Relaxed structures from a DFT study of the aqueous equilibrium [TiO(H2O)5]²⁺ + C3H4O4 ⇌ [TiO(C3H4O4)(H2O)4]²⁺ + H2O; ligand, in any protonation state: malonate

They can include metastable forms and fragments. Learned potentials proposed many of the starting structures.

A dissolved species (3 C, 12 H, 9 O and 1 Ti atoms, charge +2, singlet), relaxed in B3LYP-D4 in a continuum of water:
25
pbc="F F F"
Ti -1.7 0.632 -0.251
O 0.662 0.659 -0.176
C 1.725 0.158 -0.515
O 2.586 0.776 -1.296
C 2.195 -1.223 -0.119
C 1.611 -1.695 1.19
O 0.428 -1.971 1.349
O 2.5 -1.786 2.158
H 3.29 -1.252 -0.101
H 1.843 -1.905 -0.913
O -1.313 0.904 -2.27
O -1.362 -1.385 -0.51
O -3.308 0.696 -0.33
O -1.426 0.309 1.799
O -1.368 2.649 0.111
H 2.235 1.647 -1.57
H 2.079 -2.104 2.982
H -0.421 1.125 -2.59
H -1.955 1.34 -2.855
H -2.122 -1.99 -0.524
H -0.679 -1.761 0.116
H -2.208 0.176 2.361
H -0.773 -0.375 2.048
H -2.032 3.324 -0.108
H -0.488 3.051 0.016

A dissolved species (3 C, 12 H, 9 O and 1 Ti atoms, charge +2, singlet), relaxed in B3LYP-D4 in a continuum of water:
25
pbc="F F F"
Ti 0.312 -0.864 0.852
O -0.839 0.659 -2.17
C 0.051 1.498 -2.27
O 0.802 1.612 -3.348
C 0.403 2.481 -1.183
C 1.275 1.912 -0.071
O 1.152 0.615 0.171
O 2.02 2.612 0.581
H -0.534 2.797 -0.697
H 0.904 3.364 -1.596
O -1.508 0.049 0.356
O 1.624 -1.85 1.467
O 0.289 -1.697 -1.035
O -0.022 0.027 2.674
O -0.955 -2.428 1.415
H 0.542 0.949 -4.02
H -2.396 -0.278 0.576
H -1.512 0.363 -0.586
H 1.761 -2.68 1.956
H -0.001 -2.619 -1.151
H -0.128 -1.159 -1.74
H -0.811 0.578 2.82
H 0.167 -0.452 3.5
H -0.669 -3.089 2.068
H -1.927 -2.398 1.431

A dissolved species (3 C, 10 H, 8 O and 1 Ti atoms, charge +2, singlet), relaxed in B3LYP-D4 in a continuum of water:
22
pbc="F F F"
Ti -0.93 0.199 -0.527
O 0.369 -0.78 0.8
C 1.522 -0.476 1.146
O 2.188 -1.214 1.986
C 2.276 0.709 0.628
C 1.444 1.89 0.162
O 0.256 1.617 -0.361
O 1.861 3.027 0.225
H 2.831 0.346 -0.259
H 3.023 1.038 1.36
O -1.679 -1.712 -0.615
O -1.921 0.574 1.226
O 0.274 -0.491 -2.054
O -2.257 0.85 -1.44
H -2.888 0.682 1.239
H -1.346 -2.446 -0.07
H -2.61 -1.887 -0.836
H 1.668 -1.999 2.258
H 0.834 0.141 -2.538
H -3.192 0.873 -1.706
H -1.645 0.188 2.076
H -0.079 -1.13 -2.698

A dissolved species (3 C, 14 H, 10 O and 1 Ti atoms, charge +2, singlet), relaxed in B3LYP-D4 in a continuum of water:
28
pbc="F F F"
Ti 1.349 1.04 0.232
O -0.506 0.542 -0.757
C -1.435 -0.255 -0.593
O -1.48 -1.012 0.467
C -2.528 -0.345 -1.626
C -3.62 -1.348 -1.347
O -3.655 -2.052 -0.344
O -4.533 -1.388 -2.293
H -2.063 -0.573 -2.599
H -2.976 0.657 -1.74
O 1.757 0.107 -1.692
O 1.414 -1.082 1.065
O 1.436 2.582 -0.26
O 2.22 1.57 2.186
O -0.257 1.344 1.677
O 3.492 0.678 0.025
H -2.311 -1.587 0.43
H -5.224 -2.047 -2.077
H 2.63 -0.312 -1.762
H 1.107 -0.509 -2.067
H 0.53 -1.468 1.192
H 1.916 -1.291 1.869
H 2.937 2.225 2.137
H 2.573 0.831 2.711
H 0.107 1.656 2.523
H -0.793 0.559 1.886
H 4.046 1.47 0.136
H 3.868 0.007 0.62

A dissolved species with 12 outer waters (3 C, 36 H, 21 O and 1 Ti atoms, charge +2, singlet), relaxed in B3LYP-D4 in a continuum of water:
61
pbc="F F F"
Ti -1.157 -0.364 -1.053
O 1.209 -0.955 -0.464
C 2.063 -1.716 -0.912
O 2.94 -1.359 -1.813
C 2.175 -3.158 -0.461
C 1.228 -3.381 0.695
O 0.023 -3.578 0.526
O 1.787 -3.283 1.871
H 3.215 -3.379 -0.188
H 1.889 -3.796 -1.31
O -0.209 0.201 -2.759
O -1.076 -2.347 -1.68
O -2.696 -0.023 -1.442
O -1.423 -1.166 0.872
O -0.635 1.356 -0.164
H 2.763 -0.389 -2.094
H 1.102 -3.222 2.635
H 0.725 0.558 -2.705
H -0.722 0.733 -3.437
H -1.939 -2.736 -2.013
H -0.688 -2.98 -1.03
H -2.3 -1.003 1.355
H -1.15 -2.096 1.009
H -1.264 1.942 0.388
H 0.311 1.647 -0.026
O -1.649 1.528 -4.522
H -2.054 2.319 -4.133
H -1.139 1.858 -5.279
O -2.214 2.796 1.256
H -2.203 2.374 2.146
H -1.82 3.692 1.379
O -1.113 5.32 1.556
H -1.002 5.775 0.706
H -0.22 5.293 1.934
O 0.107 -0.193 3.01
H 1.022 0.076 2.771
H -0.315 -0.433 2.158
O 2.681 0.396 2.098
H 3 -0.442 1.725
H 3.367 0.671 2.727
O 3.605 2.511 -4.293
H 3.194 3.37 -4.481
H 4.52 2.725 -4.051
O 0.219 -2.802 3.84
H 0.124 -1.833 3.648
H -0.678 -3.167 3.784
O -2.099 1.311 3.576
H -2.217 1.612 4.49
H -1.216 0.866 3.535
O -3.569 -0.528 2.174
H -3.165 0.124 2.797
H -3.937 -1.229 2.733
O 1.9 2.093 0.099
H 2.274 1.54 0.829
H 2.057 3.016 0.349
O 2.284 1.064 -2.417
H 2.251 1.55 -1.558
H 2.776 1.623 -3.072
O -3.358 -3.27 -2.626
H -3.476 -4.229 -2.534
H -4.111 -2.881 -2.153

A dissolved species with 12 outer waters (3 C, 36 H, 21 O and 1 Ti atoms, charge +2, singlet), relaxed in B3LYP-D4 in a continuum of water:
61
pbc="F F F"
Ti -0.679 -0.36 -0.641
O 1.484 -0.822 -1.039
C 2.466 -1.464 -1.403
O 3.558 -0.896 -1.832
C 2.501 -2.979 -1.39
C 2.173 -3.521 -0.012
O 1.029 -3.543 0.439
O 3.215 -3.946 0.653
H 3.48 -3.337 -1.723
H 1.719 -3.322 -2.084
O -0.629 -0.094 -2.666
O -0.991 -2.37 -0.845
O -2.251 0.084 -0.407
O -0.056 -0.78 1.289
O 0.09 1.502 -0.349
H 3.472 0.124 -1.82
H 2.965 -4.291 1.58
H 0.089 0.537 -3.019
H -1.505 0.24 -3.005
H -1.858 -2.727 -0.47
H -0.256 -2.916 -0.455
H -0.67 -0.566 2.079
H 0.367 -1.642 1.441
H -0.56 2.185 -0.056
H 0.975 1.645 0.104
O 1.075 1.666 -3.522
H 0.523 2.451 -3.293
H 1.853 1.717 -2.924
O 1.34 3.552 2.664
H 1.768 3.571 3.533
H 0.425 3.217 2.832
O -1.259 2.599 2.968
H -1.659 2.772 2.082
H -1.771 3.136 3.593
O 2.708 -4.87 3.03
H 2.966 -4.241 3.724
H 1.761 -5.028 3.178
O -3.261 -3.216 0.166
H -3.152 -3.997 0.73
H -3.549 -2.492 0.771
O 2.396 1.914 0.826
H 2.101 2.541 1.544
H 2.692 1.111 1.282
O -3.142 0.748 -3.081
H -3.207 1.697 -3.271
H -3.21 0.681 -2.109
O 3.289 1.684 -1.773
H 4.08 2.198 -1.997
H 3.053 1.924 -0.845
O -3.794 -0.907 1.604
H -4.702 -0.572 1.665
H -3.376 -0.427 0.85
O -2.121 2.837 0.373
H -2.572 3.588 -0.041
H -2.582 2.031 0.066
O -0.632 3.713 -2.751
H -1.292 3.962 -3.417
H -1.15 3.354 -2.013
O -1.644 -0.14 3.205
H -1.573 0.845 3.188
H -2.512 -0.352 2.795

A dissolved species with 12 outer waters (3 C, 38 H, 22 O and 1 Ti atoms, charge +2, singlet), relaxed in B3LYP-D4 in a continuum of water:
64
pbc="F F F"
Ti -0.916 -0.688 -0.979
O 1.211 -0.285 -0.568
C 2.417 -0.478 -0.74
O 3.117 0.148 -1.634
C 3.189 -1.48 0.089
C 2.368 -1.916 1.28
O 1.479 -2.763 1.19
O 2.644 -1.278 2.387
H 4.149 -1.043 0.392
H 3.387 -2.351 -0.557
O -0.18 -1.241 -2.987
O -0.22 -2.736 -1.019
O -2.498 -1.015 -1.231
O -1.007 -1.415 1.124
O -1.138 1.008 0.326
H 2.53 0.814 -2.178
H 2.03 -1.555 3.17
H -0.152 -2.206 -3.089
H -0.673 -0.879 -3.74
H -0.94 -3.409 -0.829
H 0.505 -2.909 -0.379
H -1.782 -2.023 1.29
H -0.213 -1.945 1.34
H -1.186 1.917 -0.069
H -1.872 0.972 0.994
O -0.844 1.009 -2.302
H 0.08 1.232 -2.605
H -1.206 1.868 -1.988
O -2.194 -4.422 -0.547
H -2.623 -4.017 0.244
H -1.916 -5.307 -0.267
O 2.683 3.237 0.844
H 2.087 2.622 1.341
H 2.896 3.947 1.468
O 1.029 1.448 2.119
H 1.603 0.666 2.171
H 0.365 1.228 1.43
O -1.21 3.336 -0.983
H -0.31 3.734 -1.109
H -1.84 4.061 -0.859
O 2.348 2.125 -5.518
H 3.072 2.76 -5.644
H 1.625 2.47 -6.065
O 1.651 1.779 -2.921
H 1.634 2.654 -2.452
H 1.906 1.947 -3.865
O -3.1 1.025 2.205
H -3.413 1.913 2.436
H -2.543 0.73 2.957
O 1.129 -1.787 4.392
H 0.323 -1.238 4.225
H 0.814 -2.704 4.435
O 1.384 3.994 -1.381
H 1.886 3.788 -0.544
H 1.677 4.874 -1.664
O -3.165 -2.94 1.539
H -3.359 -3.224 2.445
H -3.827 -2.232 1.311
O -0.927 -0.113 3.613
H -0.995 -0.573 2.746
H -0.312 0.62 3.409
O -4.553 -0.807 0.662
H -3.949 -0.817 -0.113
H -4.153 -0.132 1.253

A dissolved species with 12 outer waters (3 C, 38 H, 22 O and 1 Ti atoms, charge +2, singlet), relaxed in B3LYP-D4 in a continuum of water:
64
pbc="F F F"
Ti -0.292 -0.308 -0.491
O 1.889 -0.263 -0.534
C 2.909 -0.721 -1.057
O 3.503 -0.156 -2.062
C 3.545 -2 -0.563
C 3.217 -2.202 0.9
O 2.181 -2.742 1.284
O 4.109 -1.701 1.716
H 4.627 -1.974 -0.735
H 3.105 -2.822 -1.15
O 0.007 -1.188 -2.429
O -0.024 -2.504 -0.32
O -1.936 -0.464 -0.387
O 0.124 -0.672 1.588
O -0.189 1.596 0.548
H 3.022 0.716 -2.314
H 3.821 -1.78 2.695
H -0.012 -2.154 -2.337
H -0.657 -0.938 -3.138
H -0.825 -2.905 0.093
H 0.757 -2.775 0.216
H -0.645 -1.029 2.128
H 0.863 -1.287 1.739
H -0.724 2.311 0.118
H -0.516 1.568 1.492
O -0.317 1.211 -2.001
H 0.586 1.517 -2.27
H -0.837 2.027 -1.792
O -3.717 0.169 -2.384
H -4.474 -0.436 -2.387
H -3.139 -0.138 -1.645
O -1.413 1.746 2.924
H -2.259 1.397 2.553
H -1.142 1.095 3.588
O -1.683 3.254 -0.95
H -2.66 3.058 -0.888
H -1.581 4.201 -1.122
O 2.234 2.051 -2.451
H 2.347 2.473 -1.556
H 2.516 2.699 -3.116
O 2.343 2.723 0.148
H 1.468 2.341 0.391
H 2.326 3.639 0.464
O -1.886 -1.678 2.979
H -2.54 -0.973 3.108
H -2.266 -2.248 2.273
O -4.225 2.433 -0.75
H -4.134 1.949 0.101
H -4.181 1.717 -1.421
O -1.833 -0.607 -4.251
H -2.573 -0.274 -3.687
H -1.586 0.141 -4.816
O -3.558 0.82 1.464
H -4.24 0.235 1.829
H -3.028 0.259 0.853
O 4.553 1.318 1.221
H 3.739 1.735 0.864
H 4.324 0.386 1.37
O 3.47 -1.829 4.221
H 2.626 -2.286 4.369
H 3.337 -0.938 4.585
O -2.538 -2.992 0.654
H -3.205 -3.635 0.371
H -2.715 -2.167 0.157
